Relaxed structures: Tl(0001) on Mo2N(101) (anti-anatase structure)

The metal film is strained to fit the substrate, and the learned potential PET-MAD placed it. DFT then relaxed the substrate's upper half and the film's two nearest planes, with the rest of the film rigid.

The substrate's slab alone (72 Mo and 36 N atoms), relaxed in r2SCAN+rVV10:
108
Lattice="-8.1097 3.8392 0 -5.4527 -11.5177 0 0 0 32.0498" pbc="T T F"
N -4.94 -9.421 5.5
N -8.086 -5.582 5.5
N -3.122 -5.582 5.5
N -6.268 -1.743 5.5
N -1.305 -1.743 5.5
N -4.451 2.096 5.5
Mo -8.996 -7.499 5.693
Mo -4.032 -7.499 5.693
Mo -7.178 -3.659 5.693
Mo -2.215 -3.659 5.693
Mo -5.361 0.18 5.693
Mo -0.397 0.18 5.693
N -10.679 -6.705 6.407
N -5.716 -6.705 6.407
N -8.862 -2.866 6.407
N -3.898 -2.866 6.407
N -7.044 0.973 6.407
N -2.081 0.973 6.407
Mo -6.58 -8.648 6.519
Mo -9.726 -4.809 6.519
Mo -4.762 -4.809 6.519
Mo -7.909 -0.969 6.519
Mo -2.945 -0.969 6.519
Mo -6.091 2.87 6.519
Mo -12.267 -5.95 7.386
Mo -7.304 -5.95 7.386
Mo -10.45 -2.111 7.386
Mo -5.486 -2.111 7.386
Mo -8.632 1.728 7.386
Mo -3.668 1.728 7.386
Mo -9.613 -7.211 8.244
Mo -4.649 -7.211 8.244
Mo -7.795 -3.372 8.244
Mo -2.832 -3.372 8.244
Mo -5.978 0.467 8.244
Mo -1.014 0.467 8.244
Mo -7.089 -8.403 9.161
N -11.258 -6.432 9.241
N -6.294 -6.433 9.241
Mo -10.236 -4.564 9.161
Mo -5.272 -4.564 9.161
N -9.44 -2.593 9.241
N -4.477 -2.593 9.241
Mo -8.418 -0.725 9.161
Mo -3.454 -0.725 9.161
N -7.623 1.246 9.241
N -2.659 1.246 9.241
Mo -6.6 3.115 9.161
Mo -4.807 -9.474 10.222
N -8.774 -7.596 10.17
N -3.81 -7.596 10.17
Mo -7.953 -5.634 10.222
Mo -2.989 -5.634 10.222
N -6.956 -3.756 10.17
N -1.993 -3.756 10.17
Mo -6.135 -1.795 10.222
Mo -1.172 -1.795 10.222
N -5.139 0.083 10.17
N -0.175 0.083 10.17
Mo -4.318 2.044 10.222
Mo -7.298 -10.614 11.165
Mo -10.454 -6.805 11.171
Mo -5.47 -6.779 11.196
Mo -3.672 -2.963 11.173
Mo -8.627 -2.936 11.165
Mo -6.799 0.899 11.195
Mo -12.668 -8.083 12.025
Mo -7.715 -8.106 11.956
Mo -10.898 -4.268 11.986
Mo -5.883 -4.245 12.027
Mo -9.044 -0.425 11.956
Mo -4.115 -0.43 11.985
Mo -3.53 -5.381 12.815
Mo -4.865 2.301 12.815
N -9.403 -7.319 12.899
Mo -8.607 -5.285 12.941
N -7.61 -3.473 12.93
N -2.622 -3.48 12.901
Mo -1.828 -1.444 12.947
N -5.817 0.338 12.949
N -0.829 0.365 12.931
N -4.489 -7.341 12.954
Mo -5.5 -9.162 13.069
Mo -6.831 -1.482 13.068
Mo -9.258 -2.741 13.964
Mo -2.477 1.101 13.96
Mo -10.968 -6.787 14.064
Mo -4.189 -2.95 14.061
Mo -5.778 -6.322 14.161
Mo -7.113 1.352 14.153
Mo -8.169 -7.605 14.518
Mo -9.501 0.077 14.523
Mo -11.529 -3.979 14.644
Mo -4.752 -0.14 14.643
Mo -6.798 -3.865 14.753
Mo -0.018 -0.025 14.754
Mo -9.007 -5.302 15.402
N -5.147 -4.707 15.412
Mo -2.239 -1.466 15.404
N -6.466 2.976 15.397
Mo -10.089 -9.206 15.507
Mo -6.014 -9.194 15.548
Mo -3.312 -5.355 15.503
Mo -7.327 -1.508 15.547
N -10.981 -5.485 15.682
N -4.218 -1.65 15.681
N -9.304 -1.53 15.746
N -7.991 -9.208 15.751

The strained film alone (44 Tl atoms), relaxed in r2SCAN+rVV10:
44
Lattice="-8.1097 3.8392 0 -5.4527 -11.5177 0 0 0 32.0498" pbc="T T F"
Tl -1.149 -1.54 18.225
Tl -7.804 -9.91 18.287
Tl -5.59 -7.171 18.303
Tl -9.05 -6.778 18.308
Tl -12.478 -6.451 18.289
Tl -3.352 -4.367 18.275
Tl -6.789 -4.023 18.293
Tl -10.257 -3.689 18.307
Tl -4.565 -1.222 18.28
Tl -8.022 -0.88 18.305
Tl -5.806 1.92 18.288
Tl -6.138 -9.045 21.013
Tl -9.572 -8.727 20.978
Tl -3.891 -6.259 20.99
Tl -7.346 -5.917 20.999
Tl -10.795 -5.569 20.996
Tl -1.677 -3.464 20.972
Tl -5.12 -3.125 20.987
Tl -8.55 -2.777 20.99
Tl -2.892 -0.337 20.975
Tl -6.333 0.005 20.995
Tl -7.583 3.164 20.993
Tl -7.986 -9.854 23.596
Tl -5.762 -7.062 23.596
Tl -9.206 -6.713 23.596
Tl -12.651 -6.364 23.596
Tl -3.537 -4.27 23.596
Tl -6.982 -3.921 23.596
Tl -10.427 -3.572 23.596
Tl -1.313 -1.478 23.596
Tl -4.758 -1.129 23.596
Tl -8.202 -0.78 23.596
Tl -5.978 2.013 23.596
Tl -6.096 -9.04 26.355
Tl -9.541 -8.691 26.355
Tl -3.872 -6.248 26.355
Tl -7.317 -5.899 26.355
Tl -10.761 -5.55 26.355
Tl -1.648 -3.456 26.355
Tl -5.092 -3.107 26.355
Tl -8.537 -2.757 26.355
Tl -2.868 -0.314 26.355
Tl -6.313 0.035 26.355
Tl -7.533 3.176 26.355

The substrate's slab alone (72 Mo and 36 N atoms), relaxed in r2SCAN+rVV10:
108
Lattice="-8.1097 3.8392 0 -5.4527 -11.5177 0 0 0 32.0498" pbc="T T F"
N -4.94 -9.421 5.5
N -8.086 -5.582 5.5
N -3.122 -5.582 5.5
N -6.268 -1.743 5.5
N -1.305 -1.743 5.5
N -4.451 2.096 5.5
Mo -8.996 -7.499 5.693
Mo -4.032 -7.499 5.693
Mo -7.178 -3.659 5.693
Mo -2.215 -3.659 5.693
Mo -5.361 0.18 5.693
Mo -0.397 0.18 5.693
N -10.679 -6.705 6.407
N -5.716 -6.705 6.407
N -8.862 -2.866 6.407
N -3.898 -2.866 6.407
N -7.044 0.973 6.407
N -2.081 0.973 6.407
Mo -6.58 -8.648 6.519
Mo -9.726 -4.809 6.519
Mo -4.762 -4.809 6.519
Mo -7.909 -0.969 6.519
Mo -2.945 -0.969 6.519
Mo -6.091 2.87 6.519
Mo -12.267 -5.95 7.386
Mo -7.304 -5.95 7.386
Mo -10.45 -2.111 7.386
Mo -5.486 -2.111 7.386
Mo -8.632 1.728 7.386
Mo -3.668 1.728 7.386
Mo -9.613 -7.211 8.244
Mo -4.649 -7.211 8.244
Mo -7.795 -3.372 8.244
Mo -2.832 -3.372 8.244
Mo -5.978 0.467 8.244
Mo -1.014 0.467 8.244
Mo -7.089 -8.403 9.161
N -11.258 -6.432 9.241
N -6.294 -6.433 9.241
Mo -10.236 -4.564 9.161
Mo -5.272 -4.564 9.161
N -9.44 -2.593 9.241
N -4.477 -2.593 9.241
Mo -8.418 -0.725 9.161
Mo -3.454 -0.725 9.161
N -7.623 1.246 9.241
N -2.659 1.246 9.241
Mo -6.6 3.115 9.161
Mo -4.807 -9.474 10.222
N -8.774 -7.596 10.17
N -3.81 -7.596 10.17
Mo -7.953 -5.634 10.222
Mo -2.989 -5.634 10.222
N -6.956 -3.756 10.17
N -1.993 -3.756 10.17
Mo -6.135 -1.795 10.222
Mo -1.172 -1.795 10.222
N -5.139 0.083 10.17
N -0.175 0.083 10.17
Mo -4.318 2.044 10.222
Mo -7.296 -10.613 11.166
Mo -10.442 -6.774 11.166
Mo -5.479 -6.774 11.166
Mo -8.625 -2.934 11.166
Mo -3.661 -2.934 11.166
Mo -6.807 0.905 11.166
Mo -12.686 -8.087 11.986
Mo -7.722 -8.087 11.986
Mo -10.868 -4.248 11.986
Mo -5.904 -4.248 11.986
Mo -9.051 -0.409 11.986
Mo -4.087 -0.409 11.986
Mo -5.398 -9.194 12.935
N -9.43 -7.335 12.925
N -4.467 -7.335 12.925
Mo -8.544 -5.354 12.935
Mo -3.581 -5.354 12.935
N -7.613 -3.495 12.925
N -2.649 -3.495 12.925
Mo -6.727 -1.515 12.935
Mo -1.763 -1.515 12.935
N -5.795 0.344 12.925
N -0.831 0.344 12.925
Mo -4.909 2.324 12.935
Mo -10.964 -6.593 14.033
Mo -6 -6.593 14.033
Mo -9.146 -2.754 14.033
Mo -4.183 -2.754 14.033
Mo -7.329 1.085 14.033
Mo -2.365 1.085 14.033
Mo -13.331 -7.726 14.633
Mo -8.367 -7.726 14.633
Mo -11.513 -3.887 14.633
Mo -6.55 -3.887 14.633
Mo -9.696 -0.047 14.633
Mo -4.732 -0.047 14.633
Mo -5.798 -9.128 15.432
Mo -8.944 -5.289 15.432
Mo -3.981 -5.289 15.432
Mo -7.127 -1.45 15.432
Mo -2.163 -1.45 15.432
Mo -5.309 2.389 15.432
N -7.71 -9.212 15.698
N -10.856 -5.373 15.698
N -5.892 -5.373 15.698
N -9.038 -1.533 15.698
N -4.074 -1.533 15.698
N -7.22 2.306 15.698

The strained film alone (44 Tl atoms), relaxed in r2SCAN+rVV10:
44
Lattice="-8.1097 3.8392 0 -5.4527 -11.5177 0 0 0 32.0498" pbc="T T F"
Tl -8.047 -10.027 18.02
Tl -5.823 -7.235 18.02
Tl -9.267 -6.886 18.019
Tl -12.712 -6.537 18.02
Tl -3.598 -4.443 18.02
Tl -7.043 -4.094 18.02
Tl -10.488 -3.745 18.02
Tl -1.374 -1.651 18.02
Tl -4.819 -1.302 18.02
Tl -8.263 -0.953 18.02
Tl -6.039 1.839 18.02
Tl -6.287 -9.17 20.741
Tl -9.731 -8.821 20.741
Tl -4.062 -6.378 20.741
Tl -7.507 -6.029 20.741
Tl -10.952 -5.68 20.741
Tl -1.838 -3.585 20.741
Tl -5.283 -3.236 20.741
Tl -8.727 -2.887 20.741
Tl -3.058 -0.444 20.741
Tl -6.503 -0.095 20.741
Tl -7.723 3.046 20.741
Tl -8.082 -9.998 23.359
Tl -5.857 -7.206 23.359
Tl -9.302 -6.857 23.359
Tl -12.747 -6.508 23.359
Tl -3.633 -4.414 23.359
Tl -7.078 -4.065 23.359
Tl -10.522 -3.716 23.359
Tl -1.409 -1.622 23.359
Tl -4.853 -1.273 23.359
Tl -8.298 -0.924 23.359
Tl -6.074 1.868 23.359
Tl -6.192 -9.184 26.118
Tl -9.637 -8.835 26.118
Tl -3.968 -6.392 26.118
Tl -7.412 -6.043 26.118
Tl -10.857 -5.694 26.118
Tl -1.743 -3.6 26.118
Tl -5.188 -3.251 26.118
Tl -8.633 -2.902 26.118
Tl -2.964 -0.459 26.118
Tl -6.408 -0.11 26.118
Tl -7.629 3.032 26.118
